Relaxed structures: F-43m GaAs(110) on Fd-3m Si(100)

2 cells of GaAs(110) on 3 of Si(100), with [1-10] along [011]; the film is strained by +2.0% and −3.9% in the plane and +0.1% along its normal. The learned potential PET-MAD placed the film on the substrate, for up to three pairs of terminations. DFT then relaxed up to 6 Å on each side of the interface, with the rest of the substrate held and the rest of the film rigid, and the same atoms of each slab alone.

The interface (24 As, 24 Ga, 6 H and 51 Si atoms), relaxed in r2SCAN+rVV10:
105
Lattice="3.8403 0 0 0 11.5209 0 0 0 60.48" pbc="T T F"
H 1.923 1.66 6.775
H 1.923 5.5 6.775
H 1.923 9.34 6.775
H 1.915 3.691 7.925
H 1.915 7.531 7.925
H 1.915 11.371 7.925
Si 1.92 2.223 8.149
Si 1.92 6.063 8.149
Si 1.92 9.904 8.149
Si 3.839 1.896 9.44
Si 3.839 5.736 9.44
Si 3.839 9.576 9.44
Si 0 3.818 10.796
Si 0 7.658 10.796
Si 0 11.498 10.796
Si 1.92 0.002 12.152
Si 1.92 3.842 12.152
Si 1.92 7.683 12.152
Si 1.92 1.92 13.507
Si 1.92 5.76 13.507
Si 1.92 9.601 13.507
Si 0 1.92 14.865
Si 0 5.76 14.865
Si 0 9.601 14.865
Si 0 0 16.223
Si 0 3.84 16.223
Si 0 7.681 16.223
Si 1.92 0 17.58
Si 1.92 3.84 17.58
Si 1.92 7.681 17.58
Si 1.92 1.92 18.938
Si 1.92 5.76 18.938
Si 1.92 9.601 18.938
Si 0 1.92 20.296
Si 0 5.76 20.296
Si 0 9.601 20.296
Si 0 0 21.654
Si 0 3.84 21.654
Si 0 7.681 21.654
Si 1.92 0 23.011
Si 1.92 3.84 23.011
Si 1.92 7.681 23.011
Si 1.92 1.92 24.369
Si 1.92 5.76 24.369
Si 1.92 9.601 24.369
Si 3.821 1.915 25.717
Si 0.019 5.769 25.719
Si 0.002 9.594 25.765
Si 3.806 3.85 27.043
Si 3.723 0.019 27.103
Si 0.156 7.647 27.135
Si 1.877 3.792 28.38
Si 1.78 0.067 28.472
Si 2.114 7.636 28.536
Si 1.832 9.614 29.732
Si 1.854 5.644 29.822
Si 1.962 1.976 29.85
Ga 0.061 2.52 31.109
As 3.72 5.089 31.217
As 3.01 10.746 31.584
Ga 0.9 9.183 31.817
Ga 3.162 6.164 33.443
As 0.5 1.895 33.488
Ga 2.412 0.435 33.615
As 1.205 7.623 33.58
As 2.777 4.769 35.446
Ga 0.826 3.29 35.465
Ga 0.909 9.054 35.54
As 2.793 10.507 35.53
Ga 2.786 0.406 37.491
As 0.866 1.876 37.491
Ga 2.786 6.166 37.491
As 0.866 7.636 37.491
Ga 0.866 3.286 39.49
As 2.786 4.756 39.49
Ga 0.866 9.047 39.49
As 2.786 10.517 39.49
Ga 2.786 0.406 41.488
As 0.866 1.876 41.488
Ga 2.786 6.166 41.488
As 0.866 7.636 41.488
Ga 0.866 3.286 43.487
As 2.786 4.756 43.487
Ga 0.866 9.047 43.487
As 2.786 10.517 43.487
Ga 2.786 0.406 45.485
As 0.866 1.876 45.486
Ga 2.786 6.166 45.485
As 0.866 7.636 45.486
Ga 0.866 3.286 47.484
As 2.786 4.756 47.484
Ga 0.866 9.047 47.484
As 2.786 10.517 47.484
Ga 2.788 0.423 49.462
As 0.868 1.903 49.499
Ga 2.788 6.183 49.462
As 0.868 7.664 49.499
As 2.791 4.745 51.456
As 2.791 10.506 51.456
Ga 0.872 3.269 51.571
Ga 0.872 9.029 51.571
Ga 2.785 0.814 53.025
Ga 2.785 6.574 53.025
As 0.866 2.05 53.721
As 0.866 7.81 53.721

The strained slab of F-43m GaAs(110) alone (24 As and 24 Ga atoms), relaxed in r2SCAN+rVV10:
48
Lattice="3.8403 0 0 0 11.5209 0 0 0 35.84" pbc="T T F"
As 2.783 4.932 6.688
As 2.784 10.693 6.687
Ga 0.862 3.695 7.38
Ga 0.863 9.458 7.382
Ga 2.791 0.389 8.836
Ga 2.789 6.15 8.836
As 0.869 7.627 8.95
As 0.869 1.866 8.95
Ga 0.867 3.3 10.944
As 2.787 4.782 10.907
Ga 0.867 9.06 10.944
As 2.787 10.541 10.907
Ga 2.785 0.406 12.923
As 0.865 1.876 12.923
Ga 2.785 6.166 12.923
As 0.865 7.636 12.923
Ga 0.865 3.286 14.922
As 2.785 4.756 14.922
Ga 0.865 9.046 14.922
As 2.785 10.516 14.922
Ga 2.785 0.406 16.92
As 0.865 1.876 16.92
Ga 2.785 6.166 16.92
As 0.865 7.636 16.92
Ga 0.865 3.286 18.919
As 2.785 4.756 18.919
Ga 0.865 9.046 18.919
As 2.785 10.516 18.919
Ga 2.785 0.406 20.917
As 0.865 1.876 20.917
Ga 2.785 6.166 20.917
As 0.865 7.636 20.917
Ga 0.865 3.286 22.916
As 2.785 4.756 22.916
Ga 0.865 9.046 22.916
As 2.785 10.516 22.916
Ga 2.788 0.422 24.894
As 0.867 1.903 24.931
Ga 2.788 6.183 24.894
As 0.867 7.663 24.931
As 2.79 4.745 26.887
As 2.79 10.505 26.887
Ga 0.871 3.269 27.003
Ga 0.871 9.029 27.003
Ga 2.784 0.814 28.457
Ga 2.784 6.574 28.457
As 0.865 2.049 29.153
As 0.865 7.81 29.153
